Relaxed crystal structures

InVO4 (Cmcm), relaxed in PBE0:
{"group": "Cmcm", "cell": {"a": 5.719, "b": 8.578, "c": 6.658}, "sites": [["In", "4a", 0, 0, 0], ["V", "4c", 0, 0.3572, 0.25], ["O", "8f", 0, 0.246, 0.0493], ["O", "8g", 0.2432, 0.9715, 0.25]]}

TiSnO4 (P-421m), relaxed in r2SCAN:
{"group": "P-42_1m", "cell": {"a": 4.677, "c": 12.349}, "sites": [["Ti", "2c", 0, 0.5, 0.0584], ["Ti", "2c", 0, 0.5, 0.8226], ["Sn", "2c", 0, 0.5, 0.3041], ["Sn", "2c", 0, 0.5, 0.5665], ["O", "4e", 0.3061, 0.8061, 0.0598], ["O", "4e", 0.3009, 0.8009, 0.8252], ["O", "4e", 0.3089, 0.8089, 0.301], ["O", "4e", 0.3061, 0.8061, 0.5652]]}
